Relaxed structures: R3m GeTe(11-20) on R-3m RbErS2(10-14)

4 cells of GeTe(11-20) on 3 of RbErS2(10-14), with [1-10-1] along [20-2-1]; the film is strained by +4.4% and −1.3% in the plane and −1.4% along its normal. The learned potential PET-MAD placed the film on the substrate, for up to three pairs of terminations. DFT then relaxed up to 6 Å on each side of the interface, with the rest of the substrate held and the rest of the film rigid, and the same atoms of each slab alone.

The interface (21 Er, 44 Ge, 21 Rb, 42 S and 44 Te atoms), relaxed in r2SCAN+rVV10:
172
Lattice="0 8.9001 0 -11.9978 0 0 0 0 56" pbc="T T F"
S -9.996 0.622 7.107
S -5.997 0.622 7.107
S -1.998 0.622 7.107
Rb -11.992 6.866 7.059
Rb -7.993 6.866 7.059
Rb -3.993 6.866 7.059
S -9.997 4.267 7.538
S -5.998 4.267 7.538
S -1.999 4.267 7.538
Er -7.999 2.354 7.551
Er -3.999 2.354 7.551
Er 0 2.354 7.551
S -7.998 2.446 10.197
S -3.999 2.446 10.197
S 0.001 2.446 10.197
Er -9.999 4.362 10.302
Er -6 4.362 10.302
Er -2 4.362 10.302
Rb -9.996 8.732 10.29
Rb -5.997 8.732 10.29
Rb -1.997 8.732 10.29
S -7.999 6.201 10.512
S -3.999 6.201 10.512
S 0 6.201 10.512
S -9.998 4.314 13.089
S -5.999 4.314 13.089
S -2 4.314 13.089
Rb -7.999 1.712 13.318
Rb -3.999 1.712 13.318
Rb 0 1.712 13.318
Er -7.999 6.162 13.318
Er -3.999 6.162 13.318
Er 0 6.162 13.318
S -9.998 8.009 13.546
S -5.999 8.009 13.546
S -2 8.009 13.546
S -7.999 6.111 16.049
S -3.999 6.111 16.049
S 0 6.111 16.049
Rb -9.998 3.509 16.278
Rb -5.999 3.509 16.278
Rb -2 3.509 16.278
Er -9.998 7.959 16.278
Er -5.999 7.959 16.278
Er -2 7.959 16.278
S -7.999 0.907 16.507
S -3.999 0.907 16.507
S 0 0.907 16.507
S -9.998 7.908 19.01
S -5.999 7.908 19.01
S -2 7.908 19.01
Er -7.999 0.856 19.239
Er -3.999 0.856 19.239
Er 0 0.856 19.239
Rb -7.999 5.306 19.239
Rb -3.999 5.306 19.239
Rb 0 5.306 19.239
S -9.998 2.704 19.468
S -5.999 2.704 19.468
S -2 2.704 19.468
S -11.991 0.825 21.977
S -7.981 0.825 21.995
S -4.013 0.828 21.981
Er -9.983 2.655 22.205
Er -5.993 2.687 22.234
Er -2.008 2.654 22.154
Rb -1.993 7.133 22.15
Rb -10.025 7.171 22.339
Rb -5.973 7.154 22.336
S -11.967 4.518 22.364
S -4.012 4.53 22.436
S -7.995 4.57 22.556
S -1.975 2.589 24.807
S -10.016 2.624 24.894
S -5.962 2.675 24.965
Er -0.068 4.431 24.994
Er -3.857 4.473 25.148
S -1.938 6.253 25.177
Rb -3.968 0.121 25.264
Rb -7.955 0.153 25.305
Er -8.008 4.391 25.267
Rb -0.125 0.146 25.377
S -10.108 6.19 25.707
S -5.889 6.183 25.907
Ge -11.01 7.188 27.815
Te -2.739 3.532 28.101
Ge -5.464 7.409 28.058
Te -8.553 3.434 28.233
Ge -11.266 3.354 28.302
Te -2.651 7.789 28.273
Ge -5.398 3.354 28.493
Te -8.532 7.855 28.46
Ge -2.481 5.463 30.033
Te -11.567 1.313 30.102
Te -11.58 5.515 30.051
Ge -2.73 0.806 30.187
Ge -8.45 5.362 30.217
Te -5.603 5.599 30.198
Ge -8.675 0.912 30.321
Te -5.584 1.248 30.256
Ge -11.451 3.091 32.27
Ge -5.396 3.093 32.343
Te -8.601 3.411 32.345
Te -2.596 3.428 32.318
Te -2.665 7.834 32.315
Ge -11.439 7.577 32.444
Ge -5.428 7.574 32.42
Te -8.674 7.833 32.36
Ge -8.502 0.83 34.364
Ge -2.503 0.83 34.364
Te -11.639 1.161 34.367
Te -5.64 1.161 34.367
Ge -8.502 5.28 34.364
Ge -2.503 5.28 34.364
Te -11.639 5.611 34.367
Te -5.64 5.611 34.367
Ge -11.501 3.055 36.423
Ge -5.502 3.055 36.423
Te -8.639 3.386 36.426
Te -2.64 3.386 36.426
Ge -11.501 7.505 36.423
Ge -5.502 7.505 36.423
Te -8.639 7.836 36.426
Te -2.64 7.836 36.426
Ge -8.502 0.83 38.482
Ge -2.503 0.83 38.482
Te -11.639 1.161 38.485
Te -5.64 1.161 38.485
Ge -8.502 5.28 38.482
Ge -2.503 5.28 38.482
Te -11.639 5.611 38.485
Te -5.64 5.611 38.485
Ge -11.501 3.055 40.541
Ge -5.502 3.055 40.541
Te -8.639 3.386 40.544
Te -2.64 3.386 40.544
Ge -11.501 7.505 40.541
Ge -5.502 7.505 40.541
Te -8.639 7.836 40.544
Te -2.64 7.836 40.544
Ge -8.502 0.83 42.6
Ge -2.503 0.83 42.6
Te -11.639 1.161 42.603
Te -5.64 1.161 42.603
Ge -8.502 5.28 42.6
Ge -2.503 5.28 42.6
Te -11.639 5.611 42.603
Te -5.64 5.611 42.603
Ge -11.397 3.135 44.579
Ge -5.398 3.135 44.579
Ge -11.397 7.585 44.579
Ge -5.398 7.585 44.579
Te -8.656 3.413 44.666
Te -2.657 3.413 44.666
Te -8.656 7.863 44.666
Te -2.657 7.863 44.666
Te -11.661 1.235 46.807
Te -5.662 1.235 46.807
Te -11.661 5.685 46.807
Te -5.662 5.685 46.807
Ge -8.548 1.024 46.999
Ge -2.549 1.024 46.999
Ge -8.548 5.474 46.999
Ge -2.549 5.474 46.999
Ge -11.378 3.405 48.569
Ge -5.38 3.405 48.569
Ge -11.378 7.855 48.569
Ge -5.38 7.855 48.569
Te -8.698 3.417 48.859
Te -2.699 3.417 48.859
Te -8.698 7.867 48.859
Te -2.699 7.867 48.859

The strained slab of R3m GeTe(11-20) alone (44 Ge and 44 Te atoms), relaxed in r2SCAN+rVV10:
88
Lattice="0 8.9001 0 -11.9978 0 0 0 0 34.56" pbc="T T F"
Te -8.679 3.466 6.963
Te -2.68 3.466 6.964
Te -8.673 7.916 6.962
Te -2.675 7.915 6.961
Ge -11.318 3.478 7.218
Ge -5.319 3.478 7.218
Ge -11.312 7.929 7.219
Ge -5.313 7.928 7.218
Ge -8.526 1.064 8.826
Ge -2.527 1.063 8.825
Ge -8.524 5.514 8.825
Ge -2.525 5.515 8.825
Te -11.632 1.295 8.98
Te -5.633 1.295 8.98
Te -11.63 5.746 8.98
Te -5.631 5.746 8.98
Te -8.633 3.47 11.072
Te -2.634 3.47 11.072
Te -8.628 7.92 11.072
Te -2.629 7.92 11.072
Ge -11.371 3.181 11.202
Ge -5.373 3.181 11.202
Ge -11.367 7.631 11.202
Ge -5.368 7.631 11.202
Ge -8.476 0.869 13.16
Ge -2.477 0.869 13.16
Te -11.613 1.2 13.163
Te -5.614 1.2 13.163
Ge -8.476 5.319 13.16
Ge -2.477 5.319 13.16
Te -11.613 5.65 13.163
Te -5.614 5.65 13.163
Ge -11.476 3.094 15.219
Ge -5.477 3.094 15.219
Te -8.614 3.425 15.222
Te -2.615 3.425 15.222
Ge -11.476 7.544 15.219
Ge -5.477 7.544 15.219
Te -8.614 7.875 15.222
Te -2.615 7.875 15.222
Ge -8.476 0.869 17.278
Ge -2.477 0.869 17.278
Te -11.613 1.2 17.28
Te -5.614 1.2 17.28
Ge -8.476 5.319 17.278
Ge -2.477 5.319 17.278
Te -11.613 5.65 17.28
Te -5.614 5.65 17.28
Ge -11.476 3.094 19.337
Ge -5.477 3.094 19.337
Te -8.614 3.425 19.339
Te -2.615 3.425 19.339
Ge -11.476 7.544 19.337
Ge -5.477 7.544 19.337
Te -8.614 7.875 19.339
Te -2.615 7.875 19.339
Ge -8.476 0.869 21.395
Ge -2.477 0.869 21.395
Te -11.613 1.2 21.398
Te -5.614 1.2 21.398
Ge -8.476 5.319 21.395
Ge -2.477 5.319 21.395
Te -11.613 5.65 21.398
Te -5.614 5.65 21.398
Ge -11.372 3.174 23.374
Ge -5.373 3.174 23.374
Ge -11.372 7.624 23.374
Ge -5.373 7.624 23.374
Te -8.63 3.452 23.461
Te -2.631 3.452 23.461
Te -8.63 7.902 23.461
Te -2.631 7.902 23.461
Te -11.636 1.273 25.602
Te -5.637 1.273 25.602
Te -11.636 5.723 25.602
Te -5.637 5.723 25.602
Ge -8.523 1.062 25.794
Ge -2.524 1.062 25.794
Ge -8.523 5.513 25.794
Ge -2.524 5.513 25.794
Ge -11.353 3.444 27.364
Ge -5.354 3.444 27.364
Ge -11.353 7.894 27.364
Ge -5.354 7.894 27.364
Te -8.673 3.456 27.654
Te -2.674 3.456 27.654
Te -8.673 7.906 27.654
Te -2.674 7.906 27.654
